Relaxed surfaces of BiBO3 (Cc)

Miller indices refer to the conventional cell with roughly a = 8.8 Å, b = 4.9 Å, c = 6.6 Å, beta = 113.8°. A slab's termination, or an adsorbate's site, needn't be the most stable one. Unless it was free, the lattice is the bulk crystal's, which may come from another functional.

A (10-1) slab (8 B, 8 Bi and 24 O atoms), relaxed in r2SCAN with the first 20 atoms held:
40
Lattice="4.8506 0 0 0 8.6105 0 0 0 25.3248" pbc="T T F"
O 1.745 1.193 10.308
O 0.681 5.498 10.308
O 2.519 4.076 10.633
O 4.757 8.381 10.633
B 1.192 0.114 10.982
Bi 3.648 2.241 11.014
B 1.233 4.419 10.982
Bi 3.628 6.546 11.014
O 0.498 3.768 11.938
O 1.927 8.073 11.938
O 3.106 2.35 13.386
O 4.17 6.655 13.386
O 0.093 0.927 13.712
O 2.332 5.232 13.712
B 3.658 1.271 14.061
Bi 1.203 3.398 14.092
B 3.618 5.576 14.061
Bi 1.223 7.703 14.092
O 2.924 0.62 15.017
O 4.352 4.925 15.017
O 3.251 0.376 7.628
O 4.024 4.682 7.628
O 2.303 3.109 7.87
O 0.123 7.414 7.87
Bi 1.312 1.223 8.086
Bi 1.113 5.528 8.086
B 3.596 3.503 8.158
B 3.68 7.808 8.158
O 4.426 2.776 8.997
O 2.85 7.081 8.997
O 1.888 3.408 16.254
O 0.538 7.713 16.254
O 4.696 2.314 16.638
O 2.58 6.619 16.638
B 1.212 2.389 16.911
B 1.213 6.694 16.911
Bi 3.632 0.443 17.096
Bi 3.644 4.748 17.096
O 1.82 1.508 17.731
O 0.605 5.814 17.731

A (010) slab (10 B, 10 Bi and 30 O atoms), relaxed in r2SCAN with the first 16 atoms held:
50
Lattice="6.5769 0 0 -3.0291 8.0601 0 0 0 26.7731" pbc="T T F"
O -2.19 7.178 11.493
O 3.469 4.985 11.676
O 2.809 1.702 12.081
O -0.48 1.702 12.267
O 0.181 4.985 12.672
O 1.098 7.178 12.855
B 2.361 1.901 13.366
Bi 4.872 3.881 13.377
B 0.846 5.931 13.407
Bi 3.357 7.911 13.397
O 2.613 3.148 13.919
O 1.695 0.955 14.101
O -1.994 5.732 14.506
O 1.294 5.732 14.693
O 4.984 0.955 15.097
O -0.676 3.148 15.28
O 1.602 6.761 7.814
O 4.11 1.679 7.904
O 0.531 4.661 8.099
Bi 5.724 0.375 8.271
Bi -1.516 4.069 8.492
B 1.198 5.714 8.622
B 3.027 1.939 8.782
O 2.148 1.016 9.202
O 2.998 3.25 9.239
O -1.893 5.77 9.693
O 1.477 5.794 9.972
O -0.687 2.954 10.235
O 5.206 0.644 10.321
B 5.725 1.778 10.946
Bi 1.687 3.875 10.948
B 4.127 5.939 10.93
Bi -0.063 7.831 10.952
B 5.642 1.909 15.843
Bi 1.451 3.801 15.821
B 4.211 5.808 15.827
Bi 0.172 7.905 15.825
O 3.691 4.674 16.452
O -2.201 6.984 16.538
O 2.991 1.764 16.801
O -0.378 1.74 17.08
O 1.484 7.28 17.534
O 0.634 5.046 17.571
B 1.513 5.969 17.991
B 2.712 1.684 18.151
Bi -0.001 0.039 18.281
Bi 4.209 4.405 18.502
O 2.046 0.631 18.674
O 2.595 5.709 18.869
O 3.116 2.731 18.959

A (111) slab (8 B, 8 Bi and 24 O atoms), relaxed in r2SCAN with the first 18 atoms held:
40
Lattice="5.0269 0 0 0.0194 8.1721 0 0 0 25.9924" pbc="T T F"
O 3.886 3.758 10.818
O 1.91 2.514 11.046
O 4.602 6.595 11.116
Bi 0.767 0.559 11.346
B 3.265 2.636 11.315
Bi 0.787 4.657 11.334
B 3.255 6.698 11.342
O 3.903 1.663 12.038
O 2.636 6.297 12.503
O 0.092 4.357 13.489
O 1.546 0.885 13.948
O 2.262 3.722 14.246
O 4.616 7.813 14.176
B 0.944 7.935 14.445
Bi 3.473 1.783 14.463
B 0.915 3.825 14.471
Bi 3.473 5.857 14.476
O 1.583 6.961 15.168
O 4.966 2.456 7.543
O 1.089 6.75 7.744
O 4.167 5.437 8.051
Bi 2.991 7.581 8.24
O 1.915 1.342 8.265
B 0.514 5.63 8.27
B 0.57 1.602 8.39
Bi 3.302 3.464 8.491
O 1.181 4.716 9.035
O 4.857 1.049 9.439
O 2.464 7.255 10.327
O 0.296 3.337 15.596
O 2.722 1.543 16.5
O 4.232 5.798 16.748
O 4.892 0.777 17.096
B 3.512 0.7 17.282
O 2.147 4.873 17.326
B 3.547 4.826 17.437
Bi 1.068 6.963 17.473
Bi 0.983 2.898 17.569
O 2.943 8 18.121
O 4.138 3.842 18.158

A (001) slab (12 B, 12 Bi and 36 O atoms), relaxed in r2SCAN with the first 32 atoms held:
60
Lattice="5.0269 0 0 -0.3465 8.4974 0 0 0 32.5186" pbc="T T F"
B 0.915 0.857 11.749
B 3.255 5.106 11.749
O 2.636 3.979 12.239
O -0.051 8.228 12.239
Bi 3.473 2.229 13.25
Bi 0.787 6.477 13.25
O 1.583 2.466 14.531
O 4.616 3.772 14.487
O 3.923 6.715 14.531
O 1.929 8.021 14.487
B 0.944 3.657 14.759
B 3.284 7.905 14.759
O 4.252 0.533 15.249
O 1.566 4.782 15.249
Bi 1.152 0.761 16.259
Bi 3.493 5.01 16.259
O -0.059 2.232 17.54
O 2.799 3.219 17.496
O 2.282 6.481 17.54
O 0.112 7.468 17.496
B 3.621 2.136 17.769
B 0.934 6.384 17.769
O 3.002 1.009 18.259
O 0.315 5.258 18.259
Bi 1.153 3.507 19.269
Bi 3.493 7.756 19.269
O 4.982 0.802 20.506
O 2.295 5.051 20.506
O 4.289 3.744 20.55
O 1.602 7.993 20.55
B 1.31 0.686 20.778
B 3.65 4.935 20.778
Bi 3.138 5.022 7.489
O 2.283 3.018 7.679
B 3.298 2.509 8.444
O 1.303 5.546 8.377
O 3.655 1.264 8.674
O 4.227 6.575 8.654
B 0.585 6.679 8.787
O 4.033 3.643 9.002
O 1.129 7.776 9.328
Bi 3.117 8.157 10.127
Bi 0.777 3.672 10.326
O 0.053 1.938 11.435
O 2.244 1.033 11.544
O 4.631 5.073 11.461
O 2.513 6.217 11.54
O 4.313 6.102 21.126
O 1.961 1.804 21.201
Bi 3.852 1.858 22.287
Bi 1.211 6.566 22.264
O 0.043 8.211 23.039
O 2.734 8.274 23.147
B 3.893 7.613 23.391
O 2.652 3.372 23.785
O 0.213 3.535 23.773
O 3.944 6.3 23.848
B 1.445 3.908 24.216
Bi 3.88 4.663 25.099
O 1.558 4.916 25.135
